Relaxed crystal structures

MnPO4 (Pnma), relaxed in r2SCAN+U:
{"group": "Pnma", "cell": {"a": 8.521, "b": 6.548, "c": 4.743}, "sites": [["Mn", "4a", 0, 0, 0], ["P", "4c", 0.1788, 0.25, 0.4611], ["O", "4c", 0.1244, 0.25, 0.767], ["O", "4c", 0.3635, 0.25, 0.4306], ["O", "8d", 0.1244, 0.0552, 0.3129]]}

CaLaMnNbO6 (Pc), relaxed in r2SCAN+U:
{"group": "Pc", "cell": {"a": 5.579, "b": 5.761, "c": 9.724, "beta": 124.86}, "sites": [["Ca", "2a", 0, 0.1952, 0], ["La", "2a", 0.4706, 0.2987, 0.4962], ["Mn", "2a", 0.2329, 0.2492, 0.7487], ["Nb", "2a", 0.7317, 0.2468, 0.2466], ["O", "2a", 0.0685, 0.0539, 0.2978], ["O", "2a", 0.3947, 0.4363, 0.1996], ["O", "2a", 0.4872, 0.0363, 0.693], ["O", "2a", 0.5999, 0.2833, 0.0102], ["O", "2a", 0.8762, 0.21, 0.4873], ["O", "2a", 0.9758, 0.4663, 0.8058]]}

CaLaMnSbO6 (Pc), relaxed in r2SCAN+U:
{"group": "Pc", "cell": {"a": 5.594, "b": 5.753, "c": 9.748, "beta": 124.89}, "sites": [["Ca", "2a", 0, 0.197, 0], ["La", "2a", 0.4716, 0.2964, 0.4977], ["Mn", "2a", 0.2345, 0.2485, 0.7496], ["Sb", "2a", 0.733, 0.2486, 0.2476], ["O", "2a", 0.0661, 0.0538, 0.296], ["O", "2a", 0.3961, 0.4401, 0.199], ["O", "2a", 0.4876, 0.0331, 0.6941], ["O", "2a", 0.5987, 0.2827, 0.0103], ["O", "2a", 0.8788, 0.2113, 0.4869], ["O", "2a", 0.9763, 0.4651, 0.8044]]}

PbMnTeO6 (P312), relaxed in r2SCAN+U:
{"group": "P312", "cell": {"a": 5.104, "c": 5.441}, "sites": [["Pb", "1a", 0, 0, 0], ["Mn", "1d", "1/3", "2/3", 0.5], ["Te", "1f", "2/3", "1/3", 0.5], ["O", "6l", 0.0032, 0.3818, 0.6968]]}

Ba5Ca4Y4Mn4O21 (I4/m), relaxed in r2SCAN+U:
{"group": "I4/m", "cell": {"a": 13.824, "c": 5.645}, "sites": [["Ba", "2a", 0, 0, 0], ["Ba", "8h", 0.1377, 0.4687, 0], ["Ca", "8h", 0.1668, 0.7451, 0], ["Y", "8h", 0.3597, 0.5925, 0], ["Mn", "8h", 0.0439, 0.2391, 0], ["O", "2b", 0, 0, 0.5], ["O", "8h", 0.0286, 0.6297, 0], ["O", "16i", 0.0382, 0.8216, 0.2438], ["O", "16i", 0.1398, 0.2562, 0.239]]}

Ca2MnNbO6 (P-1), relaxed in r2SCAN+U:
{"group": "P-1", "cell": {"a": 5.487, "b": 5.644, "c": 7.579, "alpha": 89.62, "beta": 89.77, "gamma": 86.15}, "sites": [["Ca", "2i", 0.0008, 0.5512, 0.2485], ["Ca", "2i", 0.4843, 0.0517, 0.25], ["Mn", "1a", 0, 0, 0], ["Mn", "1h", 0.5, 0.5, 0.5], ["Nb", "1b", 0, 0, 0.5], ["Nb", "1e", 0.5, 0.5, 0], ["O", "2i", 0.0891, 0.0285, 0.7545], ["O", "2i", 0.183, 0.2796, 0.4501], ["O", "2i", 0.2165, 0.315, 0.0439], ["O", "2i", 0.2954, 0.8016, 0.0446], ["O", "2i", 0.3039, 0.7936, 0.4543], ["O", "2i", 0.4138, 0.5286, 0.745]]}

Mn2VSbO6 (P21/c), relaxed in r2SCAN+U:
{"group": "P2_1/c", "cell": {"a": 5.228, "b": 5.379, "c": 9.242, "beta": 123.56}, "sites": [["Mn", "4e", 0.2328, 0.0488, 0.7454], ["V", "2a", 0, 0, 0], ["Sb", "2d", 0.5, 0, 0.5], ["O", "4e", 0.1294, 0.1905, 0.4413], ["O", "4e", 0.2426, 0.6954, 0.4304], ["O", "4e", 0.3784, 0.06, 0.2567]]}

Mn2VSbO6 (P1), relaxed in r2SCAN+U:
{"group": "P1", "cell": {"a": 5.221, "b": 5.243, "c": 5.661, "alpha": 91.13, "beta": 116.98, "gamma": 119.01}, "sites": [["Mn", "1a", 0, 0, 0], ["Mn", "1a", 0.4467, 0.7171, 0.1779], ["V", "1a", 0.0312, 0.5222, 0.5559], ["Sb", "1a", 0.4133, 0.2021, 0.6248], ["O", "1a", 0.2146, 0.4018, 0.3634], ["O", "1a", 0.2398, 0.3136, 0.827], ["O", "1a", 0.5106, 0.9275, 0.8274], ["O", "1a", 0.5344, 0.127, 0.3539], ["O", "1a", 0.8949, 0.5728, 0.8242], ["O", "1a", 0.9454, 0.8017, 0.367]]}

Mn2GaSbO6 (R3), relaxed in r2SCAN+U:
{"group": "R3", "cell": {"a": 5.207, "c": 14.471}, "sites": [["Mn", "3a", 0, 0, 0.36], ["Mn", "3a", 0, 0, 0.6345], ["Ga", "3a", 0, 0, 0.1514], ["Sb", "3a", 0, 0, 0.8435], ["O", "9b", 0.316, 0.0274, 0.2436], ["O", "9b", 0.6854, 0.9749, 0.7563]]}

Mn2GaSbO6 (R3), relaxed in r2SCANh:
{"group": "R3", "cell": {"a": 5.184, "c": 14.411}, "sites": [["Mn", "3a", 0, 0, 0.36], ["Mn", "3a", 0, 0, 0.6349], ["Ga", "3a", 0, 0, 0.1517], ["Sb", "3a", 0, 0, 0.8438], ["O", "9b", 0.3165, 0.0273, 0.2439], ["O", "9b", 0.6856, 0.9755, 0.7567]]}
